Relaxed structures from a DFT study of interstitial O near the interface of amorphous SiO2 on amorphous InGaZnO4

They can include metastable forms and reference structures, such as a clean host or a free molecule. Learned potentials proposed many of the starting structures, and made any amorphous part.

A periodic cell (Ga20In20O151Si35Zn20, charge +2), relaxed in r2SCAN:
246
Lattice="11 0 0 0 11 0 0 0 26.3236" pbc="T T T"
Si 9.318 10.036 0.128
O 7.653 10.029 0.171
O 4.635 10.219 0.232
O 6.656 1.828 0.434
Zn 0.419 5.723 0.461
O 9.852 0.516 0.612
Zn 8.688 2.103 0.621
O 1.898 2.31 0.631
O 1.598 7.344 0.557
O 4.549 3.626 0.665
O 1.895 10.225 0.746
Ga 6.215 0.089 0.781
O 9.532 5.965 0.947
In 5.464 5.735 1.075
O 10.006 8.971 1.149
O 6.654 7.483 1.168
In 0.773 0.765 1.571
Zn 2.754 3.657 1.792
In 8.635 7.492 1.917
Ga 0.996 8.61 1.89
O 0.993 4.691 2.098
O 8.979 3.234 2.152
O 6.139 10.646 2.542
O 4.117 5.463 2.642
Zn 4.582 9.4 2.658
Ga 10.612 3.65 2.836
O 2.747 8.524 2.846
O 6.694 5.035 2.961
O 0.019 7.442 3.09
O 0.612 10.207 3.143
O 0.405 2.017 3.18
O 5.828 2.617 3.236
O 3.572 0.018 3.345
Zn 7.709 2.738 3.48
O 7.506 5.918 3.618
O 8.254 8.614 3.632
O 3.142 3.13 3.658
Ga 4.801 4.067 3.698
Zn 0.919 5.864 3.787
Zn 3.689 7.03 3.758
Zn 7.63 10.381 3.815
Ga 2.24 10.033 4.07
In 5.183 0.933 4.175
O 8.545 1.04 4.202
O 5.184 8.211 4.332
O 10.434 4.557 4.495
In 10.638 0.738 4.668
In 10.042 8.275 4.746
Zn 6.927 7.621 4.927
O 2.414 6.193 4.969
Ga 2.614 2.237 5.159
O 1.699 0.648 5.382
O 4.871 4.707 5.444
O 6.424 10.767 5.402
O 7.383 3.316 5.5
In 8.533 5.023 5.481
O 2.546 9.13 5.65
O 8.58 7.04 5.781
O 10.092 10.046 5.755
O 4.27 1.807 5.902
Zn 5.075 9.303 6.013
O 0.184 7.199 6.164
In 8.004 1.31 6.325
O 10.16 2.007 6.303
Ga 3.238 5.048 6.305
O 1.982 3.584 6.373
Zn 0.002 3.782 6.353
Ga 1.939 7.595 6.47
Ga 5.777 3.659 6.729
O 6.327 8.034 7.011
O 9.614 4.917 7.327
In 2.125 10.571 7.26
O 3.03 6.465 7.438
O 6.253 1.966 7.502
O 4.303 10.193 7.537
Ga 10.101 6.77 7.606
Ga 4.657 1.018 7.693
O 6.755 5.009 7.67
Zn 10.028 10.007 7.688
O 4.149 3.993 7.903
O 8.036 10.805 7.899
Ga 7.535 8.998 7.999
O 1.652 8.715 8.204
O 2.883 1.319 8.292
Zn 10.508 1.795 8.31
O 9.253 8.29 8.269
O 0.404 0.105 8.404
O 8.646 2.314 8.449
Ga 2.522 3.118 8.422
Zn 5.806 6.665 8.435
Ga 8.017 4.055 8.679
O 0.681 3.352 8.776
O 0.4 6.296 8.883
Ga 7.125 1.293 9.275
In 2.363 7.043 9.402
O 4.442 7.652 9.484
O 5.281 0.681 9.573
Ga 10.835 4.75 9.67
O 6.899 8.977 9.734
In 4.844 9.628 9.786
O 6.739 3.204 9.896
Zn 4.984 4.098 9.869
O 8.996 4.985 9.947
Zn 1.002 9.659 9.94
O 3.26 3.1 10.247
O 6.255 5.987 10.457
O 3.453 5.633 10.592
O 2.928 10.156 10.697
O 10.376 10.333 10.749
O 7.826 0.649 10.905
In 3.138 1.167 10.878
In 8.477 9.507 10.98
O 1.443 8.068 11.127
Ga 7.938 5.859 11.249
Ga 4.778 6.725 11.35
O 9.796 2.561 11.378
O 0.562 4.987 11.353
Zn 2.407 4.294 11.52
Ga 10.579 0.913 11.722
O 8.951 7.333 11.683
In 7.755 2.661 11.771
O 1.281 1.616 11.877
O 4.782 8.496 12.055
O 5.731 2.514 12.344
In 0.224 6.908 12.377
Zn 10.586 3.85 12.616
O 7.641 4.634 12.591
In 2.721 8.971 12.748
O 7.612 9.449 12.901
O 3.612 1.092 12.973
O 4.579 5.694 13.082
O 9.92 0.057 13.29
O 2.449 4.156 13.447
O 2.216 6.869 13.409
Si 5.1 1.507 13.491
O 5.934 0.114 13.618
Zn 7.917 0.223 13.622
O 10.241 5.517 13.638
Zn 8.548 7.867 13.632
O 10.441 8.416 13.646
Ga 5.761 9.169 13.561
O 1.368 10.241 13.733
In 1.889 1.982 13.921
In 5.982 4.22 13.887
Si 3.122 5.601 13.908
O 8.202 2.087 13.974
O 10.844 2.658 14.114
Si 10.829 9.926 14.092
O 6.627 7.699 14.391
O 4.076 9.213 14.517
O 5.089 2.52 14.731
Si 9.448 2.532 14.953
Si 9.76 5.44 15.184
O 8.652 6.646 15.398
O 9.065 4.017 15.484
O 3.431 5.61 15.491
O 6.379 5.253 15.55
Si 6.991 6.701 15.64
O 10.302 10.052 15.627
O 2.197 2 15.886
O 0.028 5.644 16.136
Si 4.038 9.672 16.101
O 9.678 1.539 16.195
O 5.363 10.577 16.285
O 2.715 10.492 16.503
O 7.867 10.733 16.523
Si 9.468 10.995 16.644
Si 3.579 5.074 17.022
O 6.625 7.379 17.049
Si 2.467 0.998 17.101
O 4.407 3.706 17.06
O 4.198 8.429 17.103
Si 6.481 0.152 17.288
O 6.294 1.755 17.424
O 2.076 4.888 17.62
Si 0.561 5.453 17.644
Si 5.232 7.466 17.891
O 3.765 1.391 18
Si 4.945 2.499 17.964
O 4.432 6.074 17.975
O 1.216 1.02 18.114
O 9.956 10.72 18.146
O 0.542 6.936 18.296
O 10.563 4.484 18.48
O 6.393 10.501 18.769
Si 10.925 0.7 19.007
O 10.027 2.015 19.291
O 5.704 8.031 19.34
O 5.3 3.056 19.448
O 2.56 8.014 19.65
Si 1.089 7.337 19.748
Si 10.289 3.529 19.76
Si 5.808 9.552 19.937
O 0.382 0.016 20.385
O 3.071 4.068 20.408
O 4.278 9.888 20.369
O 0.1 8.394 20.469
O 1.21 6.003 20.647
O 0.6 3.473 20.696
Si 4.637 3.827 20.686
O 9.033 4.059 20.668
O 5.277 5.303 20.922
Si 3.281 8.741 20.913
Si 1.708 4.547 21.107
Si 0.579 9.71 21.298
O 6.656 9.693 21.302
O 4.01 7.582 21.8
O 2.12 9.486 21.76
O 4.809 2.959 22.045
Si 4.993 6.341 22.127
Si 8.713 3.922 22.247
O 7.384 3.06 22.543
O 6.436 6.937 22.517
O 10.73 9.884 22.639
O 1.887 4.618 22.709
O 5.978 0.79 22.834
Si 6.663 10.327 22.812
O 8.872 8.037 22.918
Si 5.977 2.384 22.997
O 10.019 3.301 22.968
O 8.523 5.378 23.007
O 8.236 10.592 23.145
Si 7.847 6.846 23.256
O 4.346 5.467 23.368
Si 9.391 9.508 23.405
Si 2.901 4.927 23.908
O 5.996 9.379 23.928
O 5.637 2.761 24.548
Si 10.479 3.299 24.516
O 0.653 2.19 24.686
O 2.918 3.536 24.782
O 2.343 6.173 24.8
O 7.597 6.861 24.873
O 9.757 9.555 24.982
O 2.896 0.752 25.129
O 10.827 4.78 25.124
O 2.868 8.927 25.102
Si 2.145 2.21 25.336
O 9.075 3.014 25.328
In 8.64 5.139 25.635
In 6.17 8.348 25.644
Si 2.797 7.416 25.74
Si 3.078 10.327 25.928
Si 5.821 3.126 26.109
O 4.351 7.138 26.199
O 6.766 4.464 26.266

A periodic cell (Ga20In20O151Si35Zn20, charge +2), relaxed in r2SCAN:
246
Lattice="11 0 0 0 11 0 0 0 26.3236" pbc="T T T"
O 6.797 4.533 0.041
O 7.708 10.14 0.142
Si 9.366 10.134 0.085
O 4.673 10.265 0.166
O 6.664 1.891 0.433
Zn 0.442 5.732 0.448
O 1.599 7.377 0.537
O 9.913 0.604 0.572
Zn 8.701 2.157 0.602
O 1.922 2.349 0.608
O 4.546 3.691 0.671
O 1.945 10.273 0.73
Ga 6.241 0.141 0.759
O 9.551 6.021 0.872
In 5.514 5.864 1.114
O 6.664 7.654 1.069
O 10.074 9.057 1.086
In 0.819 0.805 1.566
Zn 2.783 3.674 1.792
In 8.675 7.595 1.757
Ga 0.999 8.643 1.874
O 8.991 3.261 2.144
O 0.998 4.703 2.097
O 6.125 10.688 2.514
Zn 4.561 9.446 2.626
O 4.249 5.5 2.699
O 2.745 8.544 2.821
Ga 10.621 3.655 2.852
O 7.063 6.047 2.942
O 0.017 7.465 3.062
O 0.632 10.242 3.108
O 0.431 2.033 3.195
O 5.857 2.632 3.227
O 3.572 0.042 3.371
Zn 7.74 2.768 3.502
O 8.281 8.69 3.468
O 3.164 3.139 3.657
Ga 4.83 4.067 3.73
O 7.02 4.935 3.747
Zn 7.655 10.435 3.743
Zn 0.871 5.873 3.787
Zn 3.647 7.046 3.759
Ga 2.236 10.037 4.069
In 5.202 0.947 4.178
O 8.573 1.067 4.165
O 5.135 8.267 4.286
O 10.387 4.547 4.506
Zn 6.884 7.601 4.5
In 10.648 0.714 4.652
In 9.96 8.203 4.721
O 2.386 6.175 4.96
Ga 2.623 2.229 5.15
O 1.707 0.641 5.383
O 6.468 10.767 5.373
O 4.842 4.661 5.489
O 8.392 6.966 5.46
O 7.343 3.17 5.6
In 8.415 4.96 5.55
O 2.427 9.094 5.632
O 10.056 10.001 5.693
O 4.293 1.825 5.916
Zn 5.209 9.256 6.04
O 0.112 7.142 6.16
In 7.99 1.226 6.343
O 10.147 1.951 6.314
Zn 10.961 3.745 6.314
Ga 3.208 5.018 6.309
O 1.953 3.555 6.372
Ga 1.882 7.546 6.449
Ga 5.724 3.555 6.754
O 6.301 7.992 7.113
In 2.11 10.509 7.248
O 9.586 4.897 7.324
O 2.983 6.435 7.432
O 4.288 10.144 7.504
O 6.219 1.867 7.584
Zn 10.014 9.931 7.623
Ga 4.617 0.955 7.716
O 6.739 4.933 7.661
Ga 10.164 6.687 7.681
O 4.116 3.949 7.924
O 8.067 10.726 7.894
Ga 7.535 8.935 8.042
O 9.252 8.198 8.21
O 1.612 8.656 8.209
O 2.848 1.266 8.281
Zn 10.476 1.727 8.308
O 0.371 0.031 8.382
Ga 2.489 3.065 8.425
Zn 5.811 6.616 8.441
O 8.623 2.274 8.477
Ga 7.999 4.016 8.697
O 0.652 3.272 8.795
O 0.434 6.19 8.924
Ga 7.066 1.296 9.312
In 2.372 6.999 9.409
O 4.43 7.613 9.508
O 5.214 0.633 9.636
Ga 10.832 4.652 9.723
O 6.921 8.969 9.788
In 4.851 9.575 9.825
O 6.71 3.191 9.924
Zn 4.944 4.072 9.872
Zn 0.98 9.622 9.93
O 8.996 4.951 9.954
O 3.231 3.051 10.248
O 6.282 5.993 10.454
O 3.485 5.576 10.599
O 2.905 10.112 10.714
O 10.386 10.335 10.771
O 7.798 0.652 10.917
In 3.158 1.121 10.89
In 8.477 9.54 11.023
O 1.431 8.034 11.115
Ga 7.953 5.852 11.255
O 9.807 2.554 11.394
O 0.575 4.953 11.383
Ga 4.795 6.701 11.353
Zn 2.417 4.254 11.535
Ga 10.6 0.911 11.748
O 8.97 7.323 11.694
In 7.765 2.65 11.793
O 1.299 1.606 11.896
O 4.795 8.484 12.056
O 5.741 2.517 12.371
In 0.218 6.894 12.378
Zn 10.586 3.841 12.647
O 7.651 4.628 12.6
In 2.721 8.956 12.741
O 7.629 9.447 12.943
O 3.625 1.079 12.985
O 4.597 5.692 13.091
O 9.927 0.049 13.308
O 2.227 6.86 13.401
Si 5.109 1.498 13.507
O 2.473 4.149 13.464
O 5.947 0.109 13.626
O 10.235 5.514 13.644
Zn 8.558 7.852 13.641
Ga 5.77 9.16 13.566
Zn 7.926 0.213 13.709
O 10.452 8.406 13.662
O 1.379 10.227 13.739
In 1.907 1.981 13.928
In 5.994 4.215 13.901
Si 3.137 5.6 13.912
O 8.217 2.09 14.001
O 10.861 2.654 14.136
Si 10.841 9.916 14.103
O 6.625 7.68 14.395
O 4.082 9.208 14.515
O 5.096 2.513 14.748
Si 9.465 2.538 14.974
Si 9.77 5.447 15.195
O 8.66 6.648 15.411
O 9.087 4.022 15.511
O 3.448 5.625 15.495
O 6.395 5.242 15.568
Si 6.998 6.695 15.648
O 10.32 10.051 15.642
O 2.23 2.016 15.888
O 0.052 5.667 16.124
Si 4.048 9.682 16.093
O 9.703 1.546 16.215
O 5.367 10.601 16.26
O 2.726 10.501 16.502
O 7.876 10.757 16.48
Si 9.481 0.001 16.645
Si 3.593 5.094 17.028
Si 2.482 1.008 17.1
O 4.413 3.722 17.074
O 6.643 7.382 17.056
O 4.225 8.452 17.107
Si 6.49 0.176 17.256
O 6.303 1.776 17.411
O 2.09 4.916 17.624
Si 0.577 5.484 17.634
Si 5.252 7.484 17.897
O 3.776 1.399 18.008
Si 4.955 2.511 17.969
O 4.446 6.095 17.981
O 1.214 1.03 18.092
O 9.944 10.737 18.156
O 0.553 6.97 18.276
O 10.574 4.517 18.464
O 6.415 10.515 18.73
Si 10.927 0.727 18.994
O 10.037 2.049 19.275
O 5.725 8.059 19.343
O 5.316 3.058 19.456
O 2.575 8.053 19.624
Si 10.301 3.562 19.743
Si 1.107 7.37 19.726
Si 5.824 9.591 19.912
O 4.293 9.927 20.338
O 0.397 0.054 20.37
O 3.082 4.078 20.387
O 0.12 8.426 20.451
O 9.047 4.103 20.648
O 1.236 6.033 20.618
O 0.611 3.507 20.681
Si 4.647 3.85 20.679
O 5.278 5.333 20.894
Si 3.298 8.78 20.886
Si 1.725 4.576 21.086
Si 0.599 9.744 21.276
O 6.675 9.787 21.266
O 2.14 9.525 21.736
O 4.025 7.622 21.773
O 4.817 3.013 22.058
Si 5.006 6.379 22.096
Si 8.733 3.975 22.227
O 7.395 3.131 22.524
O 6.457 6.975 22.459
O 10.748 9.923 22.612
O 1.911 4.658 22.685
Si 6.682 10.406 22.778
O 6.002 0.87 22.865
O 10.033 3.341 22.947
O 8.875 8.095 22.899
Si 5.997 2.466 23.014
O 8.555 5.434 22.986
O 8.254 10.655 23.114
Si 7.854 6.896 23.224
O 4.365 5.52 23.349
Si 9.404 9.564 23.375
Si 2.922 4.968 23.887
O 5.994 9.429 23.852
Si 10.494 3.335 24.496
O 5.689 2.887 24.56
O 0.667 2.226 24.665
O 2.937 3.574 24.756
O 2.355 6.211 24.778
O 7.575 6.899 24.834
O 9.784 9.628 24.944
O 2.913 0.794 25.092
O 10.85 4.81 25.103
O 2.884 8.962 25.077
Si 2.162 2.25 25.312
O 9.076 3.062 25.297
In 8.64 5.182 25.58
In 6.125 8.425 25.566
Si 2.799 7.452 25.724
Si 3.102 10.37 25.892
Si 5.833 3.207 26.141
O 4.348 7.179 26.195

A periodic cell (Ga20In20O151Si35Zn20, charge +2), relaxed in r2SCAN:
246
Lattice="11 0 0 0 11 0 0 0 26.3236" pbc="T T T"
O 6.799 4.528 0.046
O 7.71 10.132 0.142
Si 9.368 10.123 0.089
O 4.679 10.257 0.152
O 6.668 1.883 0.43
Zn 0.432 5.727 0.463
O 1.594 7.369 0.531
O 9.919 0.592 0.575
Zn 8.708 2.147 0.597
O 1.927 2.341 0.609
O 4.549 3.68 0.667
O 1.953 10.265 0.723
Ga 6.243 0.134 0.756
O 9.539 6.011 0.883
In 5.51 5.857 1.111
O 6.655 7.649 1.072
O 10.067 9.043 1.092
In 0.829 0.792 1.569
Zn 2.789 3.668 1.791
In 8.661 7.589 1.765
Ga 1 8.628 1.875
O 0.995 4.685 2.103
O 8.994 3.234 2.153
O 6.121 10.677 2.51
Zn 4.563 9.429 2.626
O 4.242 5.481 2.692
O 2.747 8.525 2.82
Ga 10.623 3.631 2.858
O 7.048 6.053 2.963
O 0.023 7.439 3.055
O 0.64 10.224 3.096
O 0.435 2.012 3.204
O 5.862 2.619 3.224
O 3.564 0.025 3.357
Zn 7.743 2.721 3.502
O 8.28 8.674 3.489
O 3.172 3.121 3.655
Ga 4.836 4.056 3.728
O 7.012 4.924 3.742
Zn 0.875 5.85 3.794
Zn 3.651 7.03 3.756
Zn 7.631 10.412 3.757
Ga 2.235 10.019 4.069
In 5.184 0.94 4.167
O 8.572 1.029 4.192
O 5.136 8.252 4.285
O 10.387 4.518 4.515
Zn 6.88 7.589 4.544
In 10.647 0.694 4.66
In 9.971 8.168 4.715
O 2.391 6.161 4.958
Ga 2.617 2.223 5.149
O 1.714 0.628 5.38
O 6.433 10.758 5.372
O 4.838 4.653 5.486
In 8.422 4.931 5.527
O 8.401 6.94 5.467
O 7.332 3.153 5.611
O 2.47 9.079 5.633
O 10.203 9.941 5.689
O 4.29 1.82 5.914
Zn 5.174 9.252 6.04
O 0.121 7.09 6.153
O 10.138 1.921 6.333
Zn 10.95 3.712 6.342
Ga 3.207 5.01 6.312
In 7.974 1.216 6.363
O 1.944 3.548 6.37
Ga 1.883 7.536 6.444
Ga 5.718 3.552 6.756
O 6.295 7.979 7.082
In 2.09 10.498 7.241
O 9.557 4.868 7.329
O 2.997 6.435 7.429
O 4.285 10.141 7.53
O 6.2 1.857 7.606
Zn 10.039 9.882 7.609
Ga 4.589 0.959 7.706
O 6.718 4.934 7.665
Ga 10.166 6.653 7.676
O 8.146 10.663 7.796
O 4.097 3.934 7.914
Ga 7.546 8.916 8.002
O 9.251 8.152 8.211
O 1.591 8.642 8.194
O 2.821 1.26 8.261
Zn 10.431 1.688 8.335
O 0.365 0.012 8.404
Ga 2.459 3.054 8.415
Zn 5.803 6.627 8.438
O 8.584 2.269 8.496
Ga 8.006 4.038 8.683
O 0.618 3.248 8.784
O 0.449 6.149 8.905
Ga 6.976 1.395 9.373
In 2.366 6.995 9.402
O 4.418 7.627 9.504
O 5.159 0.669 9.663
Ga 10.831 4.631 9.735
O 6.91 9.018 9.742
In 4.835 9.593 9.806
O 6.684 3.251 9.941
Zn 4.905 4.098 9.854
Zn 0.967 9.632 9.933
O 8.998 4.953 9.96
O 3.196 3.055 10.233
O 6.301 6.055 10.446
O 3.51 5.573 10.588
O 2.888 10.119 10.713
O 10.373 10.354 10.784
O 7.762 0.692 10.916
In 3.154 1.129 10.895
In 8.45 9.585 10.995
O 1.421 8.036 11.1
Ga 7.959 5.877 11.25
Ga 4.803 6.723 11.346
O 9.815 2.571 11.401
O 0.583 4.964 11.383
Zn 2.423 4.266 11.534
O 8.979 7.346 11.685
Ga 10.603 0.926 11.765
In 7.782 2.687 11.816
O 1.3 1.618 11.911
O 4.793 8.506 12.049
O 5.751 2.532 12.377
In 0.203 6.911 12.37
O 7.641 4.663 12.602
Zn 10.614 3.852 12.659
In 2.718 8.966 12.734
O 7.62 9.471 12.919
O 3.631 1.093 12.986
O 4.592 5.717 13.086
O 9.925 0.063 13.321
O 2.22 6.875 13.394
Si 5.113 1.516 13.51
O 2.475 4.165 13.461
O 5.949 0.127 13.645
O 10.237 5.527 13.643
Zn 8.554 7.879 13.624
Ga 5.767 9.18 13.56
Zn 7.926 0.227 13.716
O 10.45 8.418 13.669
O 1.379 10.235 13.735
In 1.916 1.993 13.938
In 5.984 4.241 13.899
Si 3.134 5.619 13.908
O 8.224 2.107 14.003
O 10.868 2.664 14.148
Si 10.842 9.927 14.108
O 6.632 7.705 14.386
O 4.08 9.22 14.511
O 5.088 2.538 14.746
Si 9.469 2.554 14.982
Si 9.77 5.465 15.193
O 8.661 6.666 15.408
O 9.089 4.039 15.513
O 3.447 5.638 15.491
O 6.391 5.268 15.563
Si 7.001 6.718 15.642
O 10.332 10.066 15.65
O 2.228 2.032 15.898
O 0.052 5.684 16.123
Si 4.046 9.691 16.09
O 9.699 1.56 16.222
O 5.368 10.603 16.263
O 2.726 10.515 16.497
O 7.879 10.764 16.475
Si 9.483 0.013 16.648
Si 3.595 5.103 17.024
O 6.64 7.407 17.047
Si 2.483 1.018 17.105
O 4.415 3.732 17.072
O 4.215 8.459 17.103
Si 6.493 0.182 17.253
O 6.303 1.783 17.402
O 2.092 4.924 17.619
Si 0.58 5.494 17.632
Si 5.249 7.497 17.891
O 3.779 1.409 18.009
Si 4.958 2.519 17.965
O 4.45 6.104 17.976
O 1.216 1.032 18.098
O 9.94 10.747 18.161
O 0.561 6.979 18.278
O 10.577 4.526 18.462
O 6.421 10.526 18.73
Si 10.926 0.733 18.999
O 10.039 2.057 19.276
O 5.725 8.069 19.337
O 5.327 3.065 19.451
O 2.584 8.063 19.625
Si 10.305 3.571 19.741
Si 1.118 7.375 19.728
Si 5.83 9.599 19.911
O 4.302 9.936 20.345
O 0.393 0.057 20.376
O 3.088 4.071 20.382
O 0.129 8.427 20.456
O 9.054 4.112 20.649
O 1.254 6.037 20.616
O 0.615 3.512 20.677
Si 4.655 3.852 20.675
O 5.277 5.338 20.889
Si 3.305 8.789 20.89
Si 1.734 4.576 21.081
Si 0.604 9.748 21.279
O 6.687 9.788 21.263
O 2.147 9.534 21.737
O 4.031 7.628 21.775
O 4.829 3.014 22.054
Si 5.009 6.382 22.094
Si 8.74 3.976 22.228
O 7.406 3.126 22.521
O 6.462 6.974 22.455
O 10.753 9.92 22.617
O 1.919 4.652 22.681
Si 6.689 10.404 22.777
O 6.008 0.867 22.863
O 10.041 3.345 22.948
O 8.88 8.09 22.903
Si 6.006 2.464 23.011
O 8.555 5.431 22.995
O 8.26 10.651 23.12
Si 7.856 6.895 23.226
O 4.37 5.519 23.347
Si 9.409 9.56 23.38
O 5.999 9.424 23.848
Si 2.927 4.964 23.884
Si 10.498 3.335 24.498
O 5.699 2.887 24.557
O 0.67 2.227 24.667
O 2.942 3.571 24.756
O 2.356 6.208 24.77
O 7.571 6.897 24.836
O 9.79 9.619 24.948
O 2.917 0.791 25.087
O 10.85 4.81 25.11
O 2.886 8.955 25.07
Si 2.167 2.247 25.312
O 9.079 3.058 25.297
In 8.639 5.179 25.58
In 6.12 8.422 25.565
Si 2.795 7.447 25.719
Si 3.105 10.364 25.884
Si 5.838 3.201 26.14
O 4.344 7.173 26.194

A periodic cell (Ga20In20O151Si35Zn20), relaxed in r2SCAN:
246
Lattice="11 0 0 0 11 0 0 0 26.3236" pbc="T T T"
O 4.785 10.311 0.039
Si 9.343 10.085 0.103
O 7.65 9.986 0.184
O 9.802 0.561 0.414
O 6.763 1.902 0.425
Zn 8.818 2.11 0.439
O 1.583 7.498 0.503
O 4.677 3.751 0.565
Zn 0.495 5.795 0.557
O 2.177 2.502 0.711
Ga 6.296 0.156 0.752
O 2.138 10.428 0.8
In 5.452 5.801 0.949
O 9.608 6.162 0.874
O 6.664 7.487 1.153
O 10.027 9.072 1.19
O 9.415 3.459 1.762
In 8.653 7.595 1.892
Ga 0.94 8.714 1.891
Zn 3.06 3.868 1.956
In 1.903 0.992 2.185
O 1.2 4.804 2.17
O 6.053 10.765 2.506
O 8.384 4.006 2.693
O 4.315 5.408 2.673
Zn 4.623 9.359 2.713
O 2.732 8.438 2.842
Ga 10.907 3.651 2.86
O 10.977 7.467 3.067
O 0.746 10.224 3.134
O 0.347 1.94 3.201
O 5.861 2.798 3.195
O 3.504 10.916 3.33
O 3.027 2.536 3.453
Zn 7.716 2.442 3.578
O 8.164 8.532 3.677
Ga 5.509 4.487 3.816
Zn 3.713 6.989 3.767
Zn 0.883 5.963 3.917
Zn 7.41 10.265 3.871
O 6.902 5.656 4.008
In 5.005 1.147 4.069
O 8.538 0.842 4.182
Ga 2.245 9.825 4.154
O 5.151 8.244 4.293
O 10.537 4.504 4.495
In 10.624 0.611 4.639
In 9.974 8.173 4.767
O 2.474 6.149 4.971
Zn 6.837 7.39 4.953
Ga 2.545 2.204 5.206
In 8.499 4.882 5.17
O 6.207 10.878 5.312
O 1.706 0.564 5.397
O 4.721 4.505 5.474
O 7.288 3.159 5.601
O 2.647 9.024 5.722
O 10.492 9.857 5.746
O 8.649 6.881 5.791
O 4.214 1.812 5.939
Zn 5.044 9.314 6.003
O 0.223 7.017 6.079
O 10.089 1.852 6.295
O 1.868 3.548 6.322
Ga 3.156 4.971 6.334
In 7.919 1.23 6.377
Zn 10.879 3.636 6.382
Ga 1.916 7.529 6.535
Ga 5.666 3.536 6.771
O 6.243 7.937 6.954
O 9.424 4.743 7.226
In 2.002 10.495 7.26
Ga 9.982 6.589 7.434
O 3.043 6.397 7.472
O 8.161 10.526 7.545
O 6.126 1.841 7.616
Zn 10.037 9.808 7.636
O 4.254 10.139 7.594
Ga 4.504 0.964 7.7
O 6.562 4.929 7.71
O 4 3.89 7.925
Ga 7.521 8.837 7.921
O 9.214 8.094 8.232
O 1.577 8.623 8.183
O 2.739 1.25 8.25
Zn 10.348 1.644 8.348
O 8.49 2.228 8.45
Zn 5.656 6.613 8.392
Ga 2.387 3.029 8.468
O 0.309 10.986 8.452
Ga 7.977 4.044 8.569
O 0.36 6.137 8.723
O 0.543 3.239 8.753
Ga 6.839 1.471 9.408
In 2.272 6.959 9.411
O 4.347 7.634 9.505
O 6.846 9.06 9.633
O 5.047 0.71 9.696
Ga 10.774 4.685 9.651
Zn 4.852 4.108 9.846
In 4.765 9.609 9.768
O 6.638 3.297 9.93
O 8.941 4.925 9.902
Zn 0.925 9.652 9.979
O 3.129 3.044 10.261
O 6.263 6.092 10.441
O 3.467 5.566 10.589
O 2.839 10.12 10.747
O 10.314 10.337 10.85
O 7.677 0.698 10.859
In 8.364 9.637 10.921
In 3.137 1.129 10.969
O 1.374 8.007 11.085
Ga 7.92 5.848 11.209
O 0.528 4.986 11.314
Ga 4.765 6.734 11.329
O 9.764 2.531 11.41
Zn 2.357 4.275 11.538
O 8.956 7.304 11.659
Ga 10.569 0.909 11.816
In 7.732 2.668 11.807
O 1.266 1.609 11.958
O 4.758 8.509 12.043
In 0.131 6.916 12.346
O 5.704 2.518 12.353
Zn 10.563 3.847 12.605
O 7.616 4.651 12.584
In 2.691 8.942 12.727
O 7.575 9.483 12.844
O 3.596 1.115 13.052
O 4.564 5.726 13.081
O 9.917 0.07 13.399
O 2.184 6.877 13.39
Si 5.099 1.543 13.536
O 2.442 4.179 13.467
Ga 5.752 9.203 13.529
O 10.234 5.508 13.64
Zn 8.504 7.893 13.55
O 5.922 0.14 13.654
Zn 7.902 0.221 13.722
O 10.399 8.404 13.685
O 1.363 10.178 13.749
In 5.957 4.224 13.892
Si 3.111 5.633 13.898
In 1.893 2.036 13.984
O 8.208 2.115 14.008
O 10.85 2.696 14.136
Si 10.827 9.901 14.131
O 6.629 7.749 14.393
O 4.072 9.219 14.508
O 5.086 2.54 14.782
Si 9.459 2.56 14.97
Si 9.758 5.465 15.184
O 8.649 6.658 15.402
O 9.089 4.04 15.535
O 6.358 5.295 15.538
O 3.421 5.656 15.487
Si 6.994 6.731 15.618
O 10.364 10.04 15.695
O 2.1 2.027 15.965
O 0.04 5.708 16.122
Si 4.048 9.695 16.075
O 9.714 1.56 16.211
O 5.378 10.593 16.271
O 2.738 10.525 16.497
O 7.894 10.768 16.459
Si 9.499 0.017 16.644
Si 3.592 5.122 17.012
O 6.646 7.411 17.039
Si 2.467 1.012 17.131
O 4.398 3.747 17.065
O 4.212 8.463 17.095
Si 6.51 0.188 17.234
O 6.315 1.787 17.382
O 2.092 4.951 17.625
Si 0.581 5.522 17.621
Si 4.966 2.528 17.93
Si 5.255 7.506 17.871
O 3.789 1.42 17.998
O 4.45 6.117 17.97
O 1.268 0.94 18.214
O 9.922 10.768 18.174
O 0.573 7.007 18.278
O 10.585 4.557 18.466
O 6.467 10.539 18.72
Si 10.918 0.716 19.041
O 10.074 2.078 19.278
O 5.734 8.082 19.319
O 5.368 3.083 19.409
O 2.61 8.123 19.596
Si 10.345 3.591 19.739
Si 1.168 7.391 19.716
Si 5.876 9.608 19.894
O 4.354 9.975 20.335
O 3.137 3.998 20.428
O 0.271 0.039 20.457
O 0.175 8.402 20.497
O 1.371 6.039 20.567
O 0.668 3.53 20.655
Si 4.72 3.848 20.657
O 9.119 4.136 20.673
O 5.271 5.365 20.847
Si 3.34 8.837 20.862
Si 1.793 4.577 21.081
O 6.745 9.766 21.241
Si 0.614 9.732 21.326
O 4.058 7.665 21.742
O 2.187 9.595 21.705
O 4.989 3.019 22.021
Si 5.027 6.408 22.057
Si 8.844 3.973 22.259
O 6.495 6.959 22.402
O 7.57 3.025 22.521
O 1.942 4.708 22.68
O 10.839 9.818 22.72
O 6.09 0.827 22.846
O 8.912 8.035 22.848
Si 6.767 10.357 22.768
O 10.207 3.442 22.949
Si 6.136 2.424 22.983
O 8.554 5.407 23.021
O 8.345 10.602 23.1
Si 7.859 6.88 23.22
O 4.394 5.561 23.318
Si 9.447 9.47 23.413
O 6.1 9.362 23.83
Si 2.945 5.054 23.885
O 5.81 2.857 24.518
Si 10.6 3.431 24.526
O 2.389 6.34 24.719
O 0.759 2.336 24.79
O 2.994 3.69 24.778
O 7.572 6.917 24.825
O 9.711 9.414 24.998
O 3.013 0.918 25.11
O 2.878 9.081 25.062
O 9.13 3.162 25.212
O 10.938 4.9 25.163
Si 2.264 2.363 25.415
In 8.741 5.259 25.614
In 6.202 8.454 25.634
Si 2.788 7.572 25.701
Si 3.183 10.474 25.882
Si 5.977 3.216 26.084
O 4.338 7.269 26.186
O 6.909 4.551 26.293
